Relaxed structures: P-4m2 AlGaAs2(100) [zincblende (110)] on Fm-3m GeTe(100)

3 cells of AlGaAs2(100) on 4 of GeTe(100), with [001] along [001]; the film is strained by +4.8% and −0.8% in the plane and −1.4% along its normal. The learned potential PET-MAD placed the film on the substrate, for up to three pairs of terminations. DFT then relaxed up to 6 Å on each side of the interface, with the rest of the substrate held and the rest of the film rigid, and the same atoms of each slab alone.

The strained slab of P-4m2 AlGaAs2(100) [zincblende (110)] alone (18 Al, 36 As and 18 Ga atoms), relaxed in r2SCAN+rVV10:
72
Lattice="4.2036 4.2036 0 -8.4071 8.4071 0 0 0 35.84" pbc="T T F"
As -1.942 2.449 6.897
As -4.745 5.251 6.896
As -7.547 8.053 6.897
Al 0.313 1.901 7.563
Al -2.49 4.704 7.563
Al -5.292 7.506 7.563
As 1.674 3.261 9.049
Ga 1.321 5.71 8.981
As -1.129 6.063 9.049
Ga -1.482 8.512 8.98
As -3.931 8.866 9.048
Ga -4.284 11.315 8.98
Al 0.604 2.19 11.036
As -1.855 2.534 11.012
Al -2.199 4.993 11.035
As -4.658 5.336 11.012
Al -5.001 7.795 11.035
As -7.46 8.138 11.012
As 1.659 3.249 12.995
Ga 1.307 5.698 12.995
As -1.143 6.051 12.995
Ga -1.495 8.5 12.995
As -3.946 8.853 12.995
Ga -4.298 11.303 12.995
Al 0.613 2.188 14.964
As -1.832 2.543 14.964
Al -2.189 4.991 14.964
As -4.635 5.345 14.964
Al -4.992 7.793 14.964
As -7.437 8.147 14.964
As 1.659 3.249 16.933
Ga 1.307 5.698 16.933
As -1.143 6.051 16.933
Ga -1.495 8.5 16.933
As -3.946 8.853 16.933
Ga -4.298 11.303 16.933
Al 0.613 2.188 18.903
As -1.832 2.543 18.902
Al -2.189 4.991 18.903
As -4.635 5.345 18.902
Al -4.992 7.793 18.903
As -7.437 8.147 18.902
As 1.659 3.249 20.871
Ga 1.307 5.698 20.871
As -1.143 6.051 20.871
Ga -1.495 8.5 20.871
As -3.946 8.853 20.871
Ga -4.298 11.303 20.871
Al 0.613 2.188 22.841
As -1.832 2.543 22.84
Al -2.189 4.991 22.841
As -4.635 5.345 22.84
Al -4.992 7.793 22.841
As -7.437 8.147 22.84
As 1.649 3.22 24.826
Ga 1.307 5.68 24.791
As -1.153 6.022 24.826
Ga -1.495 8.482 24.791
As -3.955 8.825 24.826
Ga -4.298 11.285 24.791
As -1.82 2.551 26.767
As -4.622 5.354 26.767
As -7.425 8.156 26.767
Al 0.625 2.193 26.866
Al -2.178 4.995 26.866
Al -4.98 7.797 26.866
Ga 1.019 5.396 28.253
Ga -1.783 8.199 28.253
Ga -4.585 11.001 28.253
As 1.573 3.146 28.936
As -1.229 5.949 28.936
As -4.032 8.751 28.936

The interface (18 Al, 36 As, 18 Ga, 32 Ge and 32 Te atoms), relaxed in r2SCAN+rVV10:
136
Lattice="4.2036 4.2036 0 -8.4071 8.4071 0 0 0 60.48" pbc="T T F"
Te 0.001 4.084 7.524
Te -4.203 8.287 7.524
Te 0.001 8.287 7.524
Te -4.203 12.491 7.524
Ge -2.101 2.268 7.696
Ge 2.103 2.268 7.696
Ge -6.304 6.472 7.696
Ge -2.101 6.472 7.696
Ge -0.004 0.091 10.358
Ge -4.208 4.295 10.358
Ge -0.004 4.295 10.358
Ge -4.208 8.499 10.358
Te -2.101 6.205 10.478
Te 2.103 6.205 10.478
Te -6.305 10.408 10.478
Te -2.101 10.408 10.478
Te 0 0 13.501
Ge -2.102 2.102 13.501
Ge 2.102 2.102 13.501
Te -4.204 4.204 13.501
Te 0 4.204 13.501
Ge -6.305 6.305 13.501
Ge -2.102 6.305 13.501
Te -4.204 8.407 13.501
Ge 0 0 16.473
Te -2.102 2.102 16.473
Te 2.102 2.102 16.473
Ge -4.204 4.204 16.473
Ge 0 4.204 16.473
Te -6.305 6.305 16.473
Te -2.102 6.305 16.473
Ge -4.204 8.407 16.473
Te 0 0 19.445
Ge -2.102 2.102 19.445
Ge 2.102 2.102 19.445
Te -4.204 4.204 19.445
Te 0 4.204 19.445
Ge -6.305 6.305 19.445
Ge -2.102 6.305 19.445
Te -4.204 8.407 19.445
Ge 0 0 22.418
Te -2.102 2.102 22.418
Te 2.102 2.102 22.418
Ge -4.204 4.204 22.418
Ge 0 4.204 22.418
Te -6.305 6.305 22.418
Te -2.102 6.305 22.418
Ge -4.204 8.407 22.418
Ge -6.209 10.354 25.249
Te -4.196 4.235 25.262
Ge 2.006 6.156 25.293
Te -4.202 8.443 25.345
Ge -2.095 10.291 25.252
Te -0.001 4.245 25.39
Ge -2.072 6.147 25.393
Te -0.005 0.049 25.49
Te -2.147 6.372 28.148
Ge 4.143 4.186 28.251
Te 2.062 2.289 28.622
Ge -0.164 8.277 28.658
Te -2.082 2.208 28.788
Ge -0.314 4.362 28.819
Te -6.331 6.474 28.795
Ge -4.13 8.203 28.802
Ga -0.742 7.757 31.039
As 2.667 2.788 31.134
Ga 1.995 5.197 31.242
As -0.411 5.278 31.238
As -3.224 8.108 31.22
Ga -3.333 10.516 31.24
Al 1.43 1.563 33.004
As -1 1.916 33.131
As -3.91 4.625 33.071
Al -4.221 7.062 33.149
As -6.62 7.539 33.123
Al -1.475 4.312 33.165
As 2.45 2.585 35.022
Ga 2.098 5.024 35.061
As -0.351 5.397 35.075
Ga -0.712 7.837 35.064
As -3.151 8.193 35.069
Ga -3.516 10.644 35.058
Al 1.395 1.534 37.027
As -1.05 1.889 37.026
Al -1.407 4.337 37.027
As -3.853 4.691 37.026
Al -4.21 7.139 37.027
As -6.655 7.493 37.026
As 2.441 2.595 38.996
Ga 2.089 5.044 38.996
As -0.361 5.397 38.996
Ga -0.714 7.846 38.996
As -3.164 8.199 38.996
Ga -3.516 10.649 38.996
Al 1.395 1.534 40.965
As -1.05 1.889 40.965
Al -1.407 4.337 40.965
As -3.853 4.691 40.965
Al -4.21 7.139 40.965
As -6.655 7.493 40.965
As 2.441 2.595 42.934
Ga 2.089 5.044 42.934
As -0.361 5.397 42.934
Ga -0.714 7.846 42.934
As -3.164 8.199 42.934
Ga -3.516 10.649 42.934
Al 1.395 1.534 44.903
As -1.05 1.889 44.903
Al -1.407 4.337 44.903
As -3.853 4.691 44.903
Al -4.21 7.139 44.903
As -6.655 7.493 44.903
As 2.441 2.595 46.872
Ga 2.089 5.044 46.872
As -0.361 5.397 46.872
Ga -0.714 7.846 46.872
As -3.164 8.199 46.872
Ga -3.516 10.649 46.872
Al 1.383 1.534 48.83
As -1.071 1.882 48.847
Al -1.419 4.336 48.83
As -3.873 4.685 48.847
Al -4.222 7.138 48.83
As -6.675 7.487 48.847
As 2.453 2.6 50.806
As -0.35 5.402 50.806
As -3.152 8.204 50.806
Ga 2.104 5.051 50.878
Ga -0.698 7.854 50.878
Ga -3.501 10.656 50.878
Al 1.096 1.252 52.313
Al -1.706 4.054 52.313
Al -4.508 6.856 52.313
As -1.164 1.792 52.963
As -3.967 4.594 52.963
As -6.769 7.396 52.963

The strained slab of P-4m2 AlGaAs2(100) [zincblende (110)] alone (18 Al, 36 As and 18 Ga atoms), relaxed in r2SCAN+rVV10:
72
Lattice="4.2036 4.2036 0 -8.4071 8.4071 0 0 0 35.84" pbc="T T F"
As 2.349 2.516 6.904
As -0.453 5.318 6.903
As -3.255 8.121 6.904
Ga 1.796 4.767 7.588
Ga -1.006 7.569 7.588
Ga -3.808 10.371 7.588
Al 1.402 1.563 8.976
Al -1.401 4.365 8.975
Al -4.203 7.167 8.976
As -1.043 1.921 9.075
As -3.846 4.723 9.075
As -6.648 7.526 9.075
As 2.427 2.59 11.015
As -0.376 5.392 11.015
As -3.178 8.194 11.015
Ga 2.084 5.05 11.05
Ga -0.718 7.852 11.05
Ga -3.52 10.654 11.05
Al 1.391 1.559 13.001
As -1.054 1.913 13
Al -1.412 4.361 13.001
As -3.857 4.715 13
Al -4.214 7.163 13.001
As -6.659 7.518 13
As 2.437 2.619 14.97
Ga 2.085 5.068 14.969
As -0.365 5.421 14.97
Ga -0.718 7.87 14.969
As -3.168 8.223 14.97
Ga -3.52 10.673 14.969
Al 1.391 1.559 16.939
As -1.054 1.913 16.939
Al -1.412 4.361 16.939
As -3.857 4.715 16.939
Al -4.214 7.163 16.939
As -6.659 7.518 16.939
As 2.437 2.619 18.908
Ga 2.085 5.068 18.908
As -0.365 5.421 18.908
Ga -0.718 7.87 18.908
As -3.168 8.223 18.908
Ga -3.52 10.673 18.908
Al 1.391 1.559 20.877
As -1.054 1.913 20.877
Al -1.412 4.361 20.877
As -3.857 4.715 20.877
Al -4.214 7.163 20.877
As -6.659 7.518 20.877
As 2.437 2.619 22.846
Ga 2.085 5.068 22.846
As -0.365 5.421 22.846
Ga -0.718 7.87 22.846
As -3.168 8.223 22.846
Ga -3.52 10.673 22.846
Al 1.379 1.558 24.804
As -1.075 1.907 24.821
Al -1.424 4.36 24.804
As -3.877 4.709 24.821
Al -4.226 7.163 24.804
As -6.679 7.511 24.821
As 2.448 2.624 26.78
As -0.354 5.426 26.78
As -3.156 8.229 26.78
Ga 2.1 5.076 26.852
Ga -0.703 7.878 26.852
Ga -3.505 10.68 26.852
Al 1.092 1.276 28.287
Al -1.71 4.079 28.287
Al -4.513 6.881 28.287
As -1.168 1.816 28.937
As -3.971 4.618 28.937
As -6.773 7.42 28.937
